Relaxed structures from a DFT study of an adlayer of PhEt on Ru(10-15)

They can include metastable forms and reference structures, such as a clean host or a free molecule. Learned potentials proposed many of the starting structures, and made any amorphous part.

A slab (C8H10Ru80), relaxed in rev-vdW-DF2 with the first 40 atoms held:
98
Lattice="12.5651 0 0 -1.1695 10.7792 0 0 0 27.5" pbc="T T F"
Ru 6.883 0.747 6
Ru 6.591 3.442 6
Ru 6.299 6.136 6
Ru 6.006 8.831 6
Ru 0.308 0.034 6.134
Ru 0.016 2.728 6.134
Ru -0.276 5.423 6.134
Ru -0.569 8.118 6.134
Ru 4.544 1.856 6.803
Ru 4.252 4.551 6.803
Ru 3.96 7.246 6.803
Ru 3.667 9.941 6.803
Ru 10.535 1.143 6.937
Ru 10.242 3.838 6.937
Ru 9.95 6.533 6.937
Ru 9.657 9.227 6.937
Ru 2.498 0.271 7.607
Ru 2.205 2.966 7.607
Ru 1.913 5.661 7.607
Ru 1.621 8.355 7.607
Ru 8.196 2.252 7.741
Ru 7.903 4.947 7.741
Ru 7.611 7.642 7.741
Ru 7.318 10.337 7.741
Ru 0.159 1.381 8.41
Ru -0.134 4.075 8.41
Ru -0.426 6.77 8.41
Ru -0.718 9.465 8.41
Ru 6.149 0.667 8.544
Ru 5.857 3.362 8.544
Ru 5.564 6.057 8.544
Ru 5.272 8.752 8.544
Ru 10.385 2.49 9.214
Ru 10.092 5.185 9.214
Ru 9.8 7.88 9.214
Ru 9.508 10.574 9.214
Ru 3.81 1.777 9.348
Ru 3.518 4.471 9.348
Ru 3.225 7.166 9.348
Ru 2.933 9.861 9.348
Ru 8.346 0.902 10.004
Ru 8.051 3.599 10.002
Ru 7.764 6.299 10.007
Ru 7.473 8.991 10.009
Ru 1.769 0.194 10.119
Ru 1.475 2.884 10.12
Ru 1.182 5.581 10.118
Ru 0.894 8.272 10.118
Ru 6.005 2.014 10.792
Ru 5.709 4.711 10.791
Ru 5.421 7.405 10.793
Ru 5.127 10.101 10.794
Ru 11.694 3.997 10.944
Ru 11.386 6.678 10.949
Ru 11.089 9.383 10.936
Ru 11.966 1.309 10.955
Ru 3.93 0.425 11.644
Ru 3.642 3.117 11.643
Ru 3.344 5.819 11.647
Ru 3.055 8.513 11.643
Ru 9.624 2.395 11.709
Ru 9.327 5.111 11.71
Ru 9.044 7.795 11.742
Ru 8.751 10.496 11.742
Ru 1.582 1.516 12.326
Ru 1.338 4.234 12.308
Ru 0.997 6.943 12.324
Ru 0.701 9.614 12.319
Ru 7.552 0.821 12.47
Ru 7.251 3.512 12.466
Ru 6.965 6.213 12.469
Ru 6.672 8.904 12.473
Ru 11.31 8.072 13.08
Ru 11.023 10.702 13.082
Ru 5.327 1.941 13.229
Ru 11.877 2.651 13.154
Ru 5.037 4.639 13.227
Ru 11.608 5.361 13.16
Ru 4.735 7.331 13.229
Ru 4.446 10.025 13.232
H 9.082 4.275 14.718
H 2.392 4.25 14.829
H 2.222 1.691 14.913
C 10.156 4.162 14.881
C 10.694 2.834 15.004
H 10.001 1.997 15.101
C 10.928 5.307 15.21
C 0.361 3.815 15.338
C -0.213 5.143 15.268
C 12.078 2.68 15.36
H 10.44 6.241 15.496
C 1.838 3.717 15.632
H 0.418 5.98 15.575
H -0.111 1.724 15.726
C 2.41 2.319 15.804
H 3.502 2.368 15.938
H 2.029 4.319 16.541
H 1.986 1.8 16.678

A slab (C8H10Ru80), relaxed in rev-vdW-DF2 with the first 40 atoms held:
98
Lattice="12.5651 0 0 -1.1695 10.7792 0 0 0 27.5" pbc="T T F"
Ru 6.883 0.747 6
Ru 6.591 3.442 6
Ru 6.299 6.136 6
Ru 6.006 8.831 6
Ru 0.308 0.034 6.134
Ru 0.016 2.728 6.134
Ru -0.276 5.423 6.134
Ru -0.569 8.118 6.134
Ru 4.544 1.856 6.803
Ru 4.252 4.551 6.803
Ru 3.96 7.246 6.803
Ru 3.667 9.941 6.803
Ru 10.535 1.143 6.937
Ru 10.242 3.838 6.937
Ru 9.95 6.533 6.937
Ru 9.657 9.227 6.937
Ru 2.498 0.271 7.607
Ru 2.205 2.966 7.607
Ru 1.913 5.661 7.607
Ru 1.621 8.355 7.607
Ru 8.196 2.252 7.741
Ru 7.903 4.947 7.741
Ru 7.611 7.642 7.741
Ru 7.318 10.337 7.741
Ru 0.159 1.381 8.41
Ru -0.134 4.075 8.41
Ru -0.426 6.77 8.41
Ru -0.718 9.465 8.41
Ru 6.149 0.667 8.544
Ru 5.857 3.362 8.544
Ru 5.564 6.057 8.544
Ru 5.272 8.752 8.544
Ru 10.385 2.49 9.214
Ru 10.092 5.185 9.214
Ru 9.8 7.88 9.214
Ru 9.508 10.574 9.214
Ru 3.81 1.777 9.348
Ru 3.518 4.471 9.348
Ru 3.225 7.166 9.348
Ru 2.933 9.861 9.348
Ru 8.348 0.903 10.007
Ru 8.049 3.599 10
Ru 7.763 6.299 10.007
Ru 7.473 8.992 10.009
Ru 1.768 0.193 10.121
Ru 1.476 2.885 10.121
Ru 1.182 5.582 10.123
Ru 0.894 8.273 10.118
Ru 6.006 2.015 10.792
Ru 5.71 4.71 10.792
Ru 5.421 7.405 10.793
Ru 5.129 10.102 10.794
Ru 11.691 3.991 10.921
Ru 11.392 6.683 10.941
Ru 11.093 9.38 10.949
Ru 11.968 1.31 10.956
Ru 3.928 0.425 11.643
Ru 3.64 3.117 11.645
Ru 3.344 5.818 11.646
Ru 3.055 8.512 11.642
Ru 9.62 2.397 11.72
Ru 9.318 5.11 11.712
Ru 9.042 7.794 11.734
Ru 8.753 10.495 11.741
Ru 1.598 1.508 12.324
Ru 1.322 4.227 12.314
Ru 1.012 6.953 12.319
Ru 0.702 9.617 12.323
Ru 7.551 0.822 12.471
Ru 7.252 3.514 12.467
Ru 6.965 6.211 12.468
Ru 6.673 8.903 12.473
Ru 11.594 5.352 13.121
Ru 11.311 8.063 13.097
Ru 11.028 10.724 13.088
Ru 5.323 1.94 13.228
Ru 11.89 2.658 13.156
Ru 5.033 4.638 13.227
Ru 4.736 7.331 13.229
Ru 4.444 10.026 13.231
H 9.228 4.846 14.82
C 10.544 3.1 14.945
C 10.273 4.527 14.878
H 9.694 2.418 15.001
C 0.34 3.592 15.117
C 0.054 5.027 15.11
C 11.268 5.487 15.242
H 11.607 7.624 15.239
C 11.851 2.653 15.314
H 1.373 3.278 15.283
H 0.88 5.711 15.32
H 9.885 7.109 15.399
H 12.034 1.666 15.74
C 10.914 6.87 15.717
C 11.053 7.047 17.235
H 10.788 8.072 17.53
H -0.483 6.846 17.563
H 10.382 6.352 17.762

A slab (C8H10Ru80), relaxed in rev-vdW-DF2 with the first 40 atoms held:
98
Lattice="12.5651 0 0 -1.1695 10.7792 0 0 0 27.5" pbc="T T F"
Ru 6.883 0.747 6
Ru 6.591 3.442 6
Ru 6.299 6.136 6
Ru 6.006 8.831 6
Ru 0.308 0.034 6.134
Ru 0.016 2.728 6.134
Ru -0.276 5.423 6.134
Ru -0.569 8.118 6.134
Ru 4.544 1.856 6.803
Ru 4.252 4.551 6.803
Ru 3.96 7.246 6.803
Ru 3.667 9.941 6.803
Ru 10.535 1.143 6.937
Ru 10.242 3.838 6.937
Ru 9.95 6.533 6.937
Ru 9.657 9.227 6.937
Ru 2.498 0.271 7.607
Ru 2.205 2.966 7.607
Ru 1.913 5.661 7.607
Ru 1.621 8.355 7.607
Ru 8.196 2.252 7.741
Ru 7.903 4.947 7.741
Ru 7.611 7.642 7.741
Ru 7.318 10.337 7.741
Ru 0.159 1.381 8.41
Ru -0.134 4.075 8.41
Ru -0.426 6.77 8.41
Ru -0.718 9.465 8.41
Ru 6.149 0.667 8.544
Ru 5.857 3.362 8.544
Ru 5.564 6.057 8.544
Ru 5.272 8.752 8.544
Ru 10.385 2.49 9.214
Ru 10.092 5.185 9.214
Ru 9.8 7.88 9.214
Ru 9.508 10.574 9.214
Ru 3.81 1.777 9.348
Ru 3.518 4.471 9.348
Ru 3.225 7.166 9.348
Ru 2.933 9.861 9.348
Ru 8.348 0.903 10.007
Ru 8.051 3.601 10.001
Ru 7.763 6.299 10.006
Ru 7.473 8.991 10.009
Ru 1.77 0.194 10.12
Ru 1.475 2.885 10.121
Ru 1.182 5.579 10.122
Ru 0.893 8.272 10.118
Ru 6.006 2.016 10.792
Ru 5.71 4.71 10.793
Ru 5.421 7.407 10.793
Ru 5.129 10.102 10.794
Ru 11.969 1.308 10.944
Ru 11.695 3.995 10.931
Ru 11.386 6.677 10.945
Ru 11.09 9.38 10.943
Ru 3.931 0.425 11.644
Ru 3.636 3.118 11.643
Ru 3.347 5.823 11.647
Ru 3.054 8.512 11.643
Ru 9.617 2.397 11.713
Ru 9.324 5.116 11.717
Ru 9.046 7.794 11.738
Ru 8.75 10.496 11.742
Ru 1.586 1.508 12.323
Ru 1.337 4.234 12.318
Ru 1.005 6.95 12.316
Ru 0.698 9.622 12.319
Ru 7.55 0.822 12.471
Ru 7.253 3.517 12.468
Ru 6.968 6.211 12.468
Ru 6.674 8.906 12.473
Ru 11.894 2.644 13.145
Ru 11.306 8.072 13.088
Ru 11.017 10.72 13.081
Ru 5.323 1.943 13.228
Ru 5.032 4.64 13.228
Ru 11.605 5.355 13.151
Ru 4.739 7.332 13.23
Ru 4.444 10.025 13.231
H 9.345 3.159 14.849
C 10.364 3.54 14.949
C 10.547 4.968 15.047
H 1.444 7.349 15.049
C 0.182 3.148 15.147
C 0.369 4.59 15.066
H 1.395 4.964 15.128
H 9.663 5.597 15.177
C 11.418 2.634 15.256
C 11.859 5.502 15.305
H 11.449 7.631 15.306
H 1.044 2.535 15.415
H 11.206 1.625 15.616
C -0.517 6.881 15.895
C 0.923 7.36 16.023
H 0.951 8.397 16.386
H 1.492 6.735 16.727
H 11.561 6.893 16.889

A slab (C8H10Ru80), relaxed in rev-vdW-DF2 with the first 40 atoms held:
98
Lattice="12.5651 0 0 -1.1695 10.7792 0 0 0 27.5" pbc="T T F"
Ru 6.883 0.747 6
Ru 6.591 3.442 6
Ru 6.299 6.136 6
Ru 6.006 8.831 6
Ru 0.308 0.034 6.134
Ru 0.016 2.728 6.134
Ru -0.276 5.423 6.134
Ru -0.569 8.118 6.134
Ru 4.544 1.856 6.803
Ru 4.252 4.551 6.803
Ru 3.96 7.246 6.803
Ru 3.667 9.941 6.803
Ru 10.535 1.143 6.937
Ru 10.242 3.838 6.937
Ru 9.95 6.533 6.937
Ru 9.657 9.227 6.937
Ru 2.498 0.271 7.607
Ru 2.205 2.966 7.607
Ru 1.913 5.661 7.607
Ru 1.621 8.355 7.607
Ru 8.196 2.252 7.741
Ru 7.903 4.947 7.741
Ru 7.611 7.642 7.741
Ru 7.318 10.337 7.741
Ru 0.159 1.381 8.41
Ru -0.134 4.075 8.41
Ru -0.426 6.77 8.41
Ru -0.718 9.465 8.41
Ru 6.149 0.667 8.544
Ru 5.857 3.362 8.544
Ru 5.564 6.057 8.544
Ru 5.272 8.752 8.544
Ru 10.385 2.49 9.214
Ru 10.092 5.185 9.214
Ru 9.8 7.88 9.214
Ru 9.508 10.574 9.214
Ru 3.81 1.777 9.348
Ru 3.518 4.471 9.348
Ru 3.225 7.166 9.348
Ru 2.933 9.861 9.348
Ru 8.346 0.903 10.003
Ru 8.055 3.6 9.996
Ru 7.765 6.297 10.006
Ru 7.474 8.99 10.008
Ru 1.774 0.192 10.122
Ru 1.475 2.891 10.124
Ru 1.18 5.582 10.117
Ru 0.898 8.277 10.122
Ru 6.002 2.016 10.794
Ru 5.71 4.709 10.793
Ru 5.417 7.404 10.792
Ru 5.128 10.1 10.794
Ru 11.968 1.296 10.93
Ru 11.683 3.991 10.917
Ru 11.392 6.69 10.928
Ru 11.087 9.383 10.932
Ru 3.933 0.423 11.646
Ru 3.639 3.123 11.647
Ru 3.349 5.814 11.647
Ru 3.056 8.514 11.645
Ru 9.614 2.401 11.727
Ru 9.33 5.098 11.734
Ru 9.043 7.791 11.746
Ru 8.749 10.499 11.745
Ru 1.581 1.5 12.316
Ru 1.001 6.964 12.321
Ru 0.695 9.616 12.322
Ru 1.286 4.225 12.374
Ru 7.554 0.82 12.47
Ru 7.266 3.514 12.465
Ru 6.97 6.213 12.469
Ru 6.676 8.904 12.469
Ru 11.886 2.637 13.113
Ru 11.554 5.387 13.111
Ru 11.294 8.08 13.073
Ru 11.013 10.703 13.077
Ru 5.324 1.946 13.228
Ru 5.045 4.639 13.229
Ru 4.741 7.326 13.228
Ru 4.452 10.026 13.232
C 1.363 4.14 14.616
H 2.446 4.118 14.78
C 0.688 5.403 14.819
C 0.607 2.924 14.932
H 1.302 6.308 14.897
H 1.174 2.032 15.209
H 9.1 3.503 15.244
C 11.887 5.467 15.239
C 11.781 2.994 15.256
C 11.098 4.269 15.259
H 9.198 5.258 15.366
H 11.28 2.138 15.719
C 9.663 4.325 15.72
H 11.482 6.393 15.659
C 9.551 4.224 17.248
H 9.973 3.279 17.62
H 8.497 4.27 17.558
H 10.086 5.051 17.74

A slab (C8H10Ru80), relaxed in rev-vdW-DF2 with the first 40 atoms held:
98
Lattice="12.5651 0 0 -1.1695 10.7792 0 0 0 27.5" pbc="T T F"
Ru 6.883 0.747 6
Ru 6.591 3.442 6
Ru 6.299 6.136 6
Ru 6.006 8.831 6
Ru 0.308 0.034 6.134
Ru 0.016 2.728 6.134
Ru -0.276 5.423 6.134
Ru -0.569 8.118 6.134
Ru 4.544 1.856 6.803
Ru 4.252 4.551 6.803
Ru 3.96 7.246 6.803
Ru 3.667 9.941 6.803
Ru 10.535 1.143 6.937
Ru 10.242 3.838 6.937
Ru 9.95 6.533 6.937
Ru 9.657 9.227 6.937
Ru 2.498 0.271 7.607
Ru 2.205 2.966 7.607
Ru 1.913 5.661 7.607
Ru 1.621 8.355 7.607
Ru 8.196 2.252 7.741
Ru 7.903 4.947 7.741
Ru 7.611 7.642 7.741
Ru 7.318 10.337 7.741
Ru 0.159 1.381 8.41
Ru -0.134 4.075 8.41
Ru -0.426 6.77 8.41
Ru -0.718 9.465 8.41
Ru 6.149 0.667 8.544
Ru 5.857 3.362 8.544
Ru 5.564 6.057 8.544
Ru 5.272 8.752 8.544
Ru 10.385 2.49 9.214
Ru 10.092 5.185 9.214
Ru 9.8 7.88 9.214
Ru 9.508 10.574 9.214
Ru 3.81 1.777 9.348
Ru 3.518 4.471 9.348
Ru 3.225 7.166 9.348
Ru 2.933 9.861 9.348
Ru 8.348 0.903 10.008
Ru 8.05 3.601 10
Ru 7.763 6.299 10.006
Ru 7.473 8.991 10.009
Ru 1.769 0.193 10.12
Ru 1.476 2.884 10.121
Ru 1.182 5.58 10.122
Ru 0.893 8.272 10.118
Ru 6.006 2.016 10.792
Ru 5.71 4.71 10.793
Ru 5.42 7.406 10.793
Ru 5.129 10.102 10.794
Ru 11.97 1.309 10.948
Ru 11.693 3.995 10.928
Ru 11.389 6.678 10.944
Ru 11.09 9.381 10.945
Ru 3.93 0.425 11.644
Ru 3.637 3.119 11.643
Ru 3.346 5.821 11.646
Ru 3.053 8.512 11.643
Ru 9.617 2.399 11.715
Ru 9.322 5.114 11.717
Ru 9.045 7.795 11.737
Ru 8.75 10.496 11.742
Ru 1.593 1.508 12.323
Ru 1.327 4.232 12.316
Ru 1.011 6.952 12.316
Ru 0.698 9.62 12.322
Ru 7.549 0.822 12.471
Ru 7.253 3.517 12.467
Ru 6.967 6.211 12.468
Ru 6.673 8.905 12.472
Ru 11.894 2.647 13.149
Ru 11.606 5.352 13.145
Ru 11.3 8.067 13.088
Ru 11.019 10.723 13.083
Ru 5.323 1.942 13.228
Ru 5.032 4.64 13.228
Ru 4.737 7.332 13.23
Ru 4.444 10.025 13.231
H 9.416 2.911 14.856
C 10.396 3.388 14.923
C 10.445 4.836 14.976
C 0.235 3.252 15.132
C 0.284 4.713 15.083
H 9.499 5.379 15.054
H 1.264 5.181 15.196
H 11.121 7.604 15.235
C 11.533 2.607 15.277
C 11.677 5.5 15.305
H 1.14 7.511 15.293
H 1.156 2.721 15.379
H 11.433 1.592 15.663
C 11.698 6.893 15.897
C 0.511 7.47 16.197
H 0.42 8.498 16.572
H 11.087 6.877 16.819
H 1.032 6.872 16.961

A slab (C16H20Ru80), relaxed in rev-vdW-DF2 with the first 40 atoms held:
116
Lattice="12.5651 0 0 -1.1695 10.7792 0 0 0 27.5" pbc="T T F"
Ru 6.883 0.747 6
Ru 6.591 3.442 6
Ru 6.299 6.136 6
Ru 6.006 8.831 6
Ru 0.308 0.034 6.134
Ru 0.016 2.728 6.134
Ru -0.276 5.423 6.134
Ru -0.569 8.118 6.134
Ru 4.544 1.856 6.803
Ru 4.252 4.551 6.803
Ru 3.96 7.246 6.803
Ru 3.667 9.941 6.803
Ru 10.535 1.143 6.937
Ru 10.242 3.838 6.937
Ru 9.95 6.533 6.937
Ru 9.657 9.227 6.937
Ru 2.498 0.271 7.607
Ru 2.205 2.966 7.607
Ru 1.913 5.661 7.607
Ru 1.621 8.355 7.607
Ru 8.196 2.252 7.741
Ru 7.903 4.947 7.741
Ru 7.611 7.642 7.741
Ru 7.318 10.337 7.741
Ru 0.159 1.381 8.41
Ru -0.134 4.075 8.41
Ru -0.426 6.77 8.41
Ru -0.718 9.465 8.41
Ru 6.149 0.667 8.544
Ru 5.857 3.362 8.544
Ru 5.564 6.057 8.544
Ru 5.272 8.752 8.544
Ru 10.385 2.49 9.214
Ru 10.092 5.185 9.214
Ru 9.8 7.88 9.214
Ru 9.508 10.574 9.214
Ru 3.81 1.777 9.348
Ru 3.518 4.471 9.348
Ru 3.225 7.166 9.348
Ru 2.933 9.861 9.348
Ru 8.345 0.902 10.008
Ru 8.053 3.599 9.997
Ru 7.761 6.298 10.012
Ru 7.466 8.99 10.029
Ru 1.767 0.197 10.118
Ru 1.475 2.884 10.12
Ru 1.182 5.579 10.119
Ru 0.892 8.272 10.118
Ru 6.01 2.014 10.781
Ru 5.718 4.712 10.783
Ru 5.419 7.402 10.78
Ru 5.128 10.101 10.773
Ru 11.698 3.997 10.941
Ru 11.392 6.678 10.948
Ru 11.089 9.383 10.936
Ru 11.97 1.31 10.952
Ru 3.918 0.42 11.641
Ru 3.336 5.832 11.649
Ru 3.038 8.508 11.605
Ru 9.625 2.397 11.71
Ru 3.643 3.116 11.65
Ru 9.329 5.11 11.709
Ru 9.052 7.791 11.73
Ru 8.76 10.499 11.73
Ru 1.583 1.516 12.329
Ru 1.335 4.231 12.313
Ru 1.002 6.945 12.326
Ru 0.697 9.614 12.321
Ru 7.564 0.842 12.449
Ru 7.267 3.509 12.455
Ru 6.984 6.194 12.45
Ru 6.7 8.909 12.574
Ru 11.309 8.074 13.081
Ru 11.023 10.698 13.082
Ru 5.312 1.97 13.205
Ru 11.881 2.649 13.156
Ru 5.02 4.602 13.21
Ru 11.605 5.364 13.164
Ru 4.689 7.246 13.301
Ru 4.355 10.095 13.273
H 9.101 4.431 14.699
H 7.981 7.87 14.825
C 6.963 8.268 14.754
C 6.803 9.683 14.752
H 7.7 10.307 14.803
H 2.124 1.54 14.917
H 2.403 4.09 14.871
C 10.168 4.263 14.86
H 9.889 2.106 15.036
C 10.634 2.9 14.962
C 5.524 10.275 15.133
C -0.153 5.104 15.247
C 11 5.352 15.233
C 5.871 7.379 15.182
C 0.344 3.74 15.324
C 11.994 2.66 15.361
H 4.787 4.666 15.383
H 7.131 5.655 15.369
C 4.584 7.978 15.39
C 4.412 9.414 15.38
H 6.694 0.518 15.516
H 0.533 5.902 15.54
H 10.577 6.309 15.546
H 12.303 1.685 15.738
C 1.809 3.573 15.653
C 2.32 2.149 15.819
H 3.507 9.825 15.839
C 6.322 6.144 15.943
H 3.794 7.387 15.864
H 3.411 2.153 15.973
C 5.261 5.111 16.291
H 1.999 4.15 16.58
H 1.856 1.638 16.678
H 5.702 4.273 16.85
H 4.441 5.534 16.89
H 6.785 6.5 16.886

A slab (C16H20Ru80), relaxed in rev-vdW-DF2 with the first 40 atoms held:
116
Lattice="12.5651 0 0 -1.1695 10.7792 0 0 0 27.5" pbc="T T F"
Ru 6.883 0.747 6
Ru 6.591 3.442 6
Ru 6.299 6.136 6
Ru 6.006 8.831 6
Ru 0.308 0.034 6.134
Ru 0.016 2.728 6.134
Ru -0.276 5.423 6.134
Ru -0.569 8.118 6.134
Ru 4.544 1.856 6.803
Ru 4.252 4.551 6.803
Ru 3.96 7.246 6.803
Ru 3.667 9.941 6.803
Ru 10.535 1.143 6.937
Ru 10.242 3.838 6.937
Ru 9.95 6.533 6.937
Ru 9.657 9.227 6.937
Ru 2.498 0.271 7.607
Ru 2.205 2.966 7.607
Ru 1.913 5.661 7.607
Ru 1.621 8.355 7.607
Ru 8.196 2.252 7.741
Ru 7.903 4.947 7.741
Ru 7.611 7.642 7.741
Ru 7.318 10.337 7.741
Ru 0.159 1.381 8.41
Ru -0.134 4.075 8.41
Ru -0.426 6.77 8.41
Ru -0.718 9.465 8.41
Ru 6.149 0.667 8.544
Ru 5.857 3.362 8.544
Ru 5.564 6.057 8.544
Ru 5.272 8.752 8.544
Ru 10.385 2.49 9.214
Ru 10.092 5.185 9.214
Ru 9.8 7.88 9.214
Ru 9.508 10.574 9.214
Ru 3.81 1.777 9.348
Ru 3.518 4.471 9.348
Ru 3.225 7.166 9.348
Ru 2.933 9.861 9.348
Ru 8.346 0.904 10.012
Ru 8.052 3.6 9.996
Ru 7.762 6.297 10.011
Ru 7.467 8.99 10.027
Ru 1.769 0.196 10.121
Ru 1.478 2.885 10.121
Ru 1.18 5.577 10.121
Ru 0.891 8.271 10.118
Ru 6.012 2.016 10.786
Ru 5.714 4.713 10.786
Ru 5.419 7.403 10.778
Ru 5.131 10.103 10.769
Ru 11.973 1.309 10.944
Ru 11.696 3.995 10.927
Ru 11.394 6.677 10.944
Ru 11.091 9.381 10.944
Ru 3.922 0.416 11.64
Ru 3.334 5.827 11.645
Ru 3.035 8.513 11.608
Ru 9.618 2.399 11.714
Ru 3.64 3.12 11.653
Ru 9.327 5.113 11.717
Ru 9.054 7.792 11.726
Ru 8.76 10.5 11.728
Ru 1.593 1.51 12.327
Ru 1.327 4.228 12.321
Ru 1.013 6.951 12.32
Ru 0.695 9.62 12.324
Ru 7.56 0.842 12.452
Ru 7.264 3.522 12.461
Ru 6.984 6.191 12.451
Ru 6.706 8.91 12.568
Ru 11.889 2.639 13.15
Ru 11.298 8.071 13.089
Ru 11.023 10.717 13.082
Ru 5.306 1.974 13.211
Ru 5.027 4.609 13.213
Ru 11.608 5.353 13.152
Ru 4.665 7.262 13.277
Ru 4.366 10.085 13.275
C 6.867 9.635 14.739
H 9.417 2.873 14.838
H 7.961 7.764 14.831
C 6.968 8.217 14.765
H 7.785 10.226 14.787
C 10.396 3.351 14.911
C 10.438 4.801 14.967
H 9.488 5.336 15.048
C 0.234 3.229 15.131
C 0.276 4.69 15.086
C 5.81 7.414 15.139
C 5.613 10.289 15.117
H 1.255 5.161 15.204
H 4.293 1.319 15.332
C 11.535 2.577 15.276
C 11.664 5.47 15.311
H 1.089 7.507 15.32
H 11.088 7.563 15.287
H 1.158 2.699 15.373
C 4.554 8.068 15.357
C 4.451 9.518 15.422
H 6.847 0.546 15.454
H 5.988 6.421 15.559
H 11.443 1.559 15.658
H 2.338 9.72 15.672
H 3.743 7.499 15.824
C 11.669 6.848 15.935
C 0.477 7.435 16.235
C 3.255 10.083 16.17
C 4.351 0.819 16.322
H 0.374 8.452 16.638
H 3.441 1.103 16.872
H 5.215 1.23 16.864
H 11.071 6.802 16.865
H 1.018 6.826 16.977
H 3.252 9.622 17.177

A slab (C16H20Ru80), relaxed in rev-vdW-DF2 with the first 40 atoms held:
116
Lattice="12.5651 0 0 -1.1695 10.7792 0 0 0 27.5" pbc="T T F"
Ru 6.883 0.747 6
Ru 6.591 3.442 6
Ru 6.299 6.136 6
Ru 6.006 8.831 6
Ru 0.308 0.034 6.134
Ru 0.016 2.728 6.134
Ru -0.276 5.423 6.134
Ru -0.569 8.118 6.134
Ru 4.544 1.856 6.803
Ru 4.252 4.551 6.803
Ru 3.96 7.246 6.803
Ru 3.667 9.941 6.803
Ru 10.535 1.143 6.937
Ru 10.242 3.838 6.937
Ru 9.95 6.533 6.937
Ru 9.657 9.227 6.937
Ru 2.498 0.271 7.607
Ru 2.205 2.966 7.607
Ru 1.913 5.661 7.607
Ru 1.621 8.355 7.607
Ru 8.196 2.252 7.741
Ru 7.903 4.947 7.741
Ru 7.611 7.642 7.741
Ru 7.318 10.337 7.741
Ru 0.159 1.381 8.41
Ru -0.134 4.075 8.41
Ru -0.426 6.77 8.41
Ru -0.718 9.465 8.41
Ru 6.149 0.667 8.544
Ru 5.857 3.362 8.544
Ru 5.564 6.057 8.544
Ru 5.272 8.752 8.544
Ru 10.385 2.49 9.214
Ru 10.092 5.185 9.214
Ru 9.8 7.88 9.214
Ru 9.508 10.574 9.214
Ru 3.81 1.777 9.348
Ru 3.518 4.471 9.348
Ru 3.225 7.166 9.348
Ru 2.933 9.861 9.348
Ru 8.345 0.902 10.007
Ru 8.053 3.599 9.998
Ru 7.761 6.298 10.012
Ru 7.466 8.99 10.028
Ru 1.767 0.198 10.118
Ru 1.475 2.884 10.119
Ru 1.182 5.579 10.119
Ru 0.892 8.272 10.119
Ru 6.01 2.014 10.781
Ru 5.718 4.713 10.783
Ru 5.419 7.402 10.78
Ru 5.127 10.102 10.773
Ru 11.699 3.998 10.945
Ru 11.392 6.677 10.948
Ru 11.09 9.382 10.935
Ru 11.97 1.31 10.952
Ru 3.917 0.42 11.642
Ru 3.336 5.833 11.649
Ru 3.039 8.508 11.606
Ru 9.625 2.396 11.709
Ru 3.643 3.116 11.65
Ru 9.33 5.11 11.708
Ru 9.053 7.791 11.73
Ru 8.76 10.499 11.73
Ru 1.579 1.518 12.33
Ru 1.339 4.231 12.312
Ru 0.999 6.942 12.326
Ru 0.698 9.615 12.321
Ru 7.564 0.843 12.45
Ru 6.984 6.194 12.45
Ru 7.267 3.51 12.455
Ru 6.701 8.91 12.572
Ru 11.309 8.075 13.082
Ru 11.024 10.698 13.081
Ru 5.312 1.971 13.205
Ru 11.878 2.647 13.157
Ru 5.021 4.603 13.21
Ru 11.604 5.365 13.166
Ru 4.691 7.247 13.302
Ru 4.355 10.095 13.273
H 9.078 4.286 14.686
C 6.973 8.281 14.749
C 6.806 9.695 14.749
H 2.379 4.22 14.84
H 7.993 7.889 14.82
H 7.699 10.324 14.798
C 10.15 4.172 14.867
H 2.199 1.667 14.962
C 10.679 2.839 14.991
H 9.978 2.008 15.084
C 5.524 10.279 15.131
C 10.923 5.311 15.213
C 5.887 7.386 15.179
C 0.345 3.805 15.348
C -0.219 5.138 15.274
C 12.058 2.675 15.366
H 4.811 4.673 15.386
H 7.155 5.666 15.355
C 4.598 7.977 15.392
C 4.417 9.412 15.38
H 6.689 0.522 15.516
H 10.443 6.248 15.503
H 0.416 5.971 15.581
H -0.14 1.716 15.732
C 1.821 3.704 15.651
C 2.387 2.305 15.845
H 3.511 9.818 15.839
C 6.348 6.152 15.936
H 3.813 7.382 15.871
H 3.479 2.351 15.979
C 5.295 5.115 16.292
H 2.011 4.317 16.553
H 1.957 1.802 16.725
H 5.744 4.276 16.842
H 4.48 5.533 16.902
H 6.817 6.51 16.875
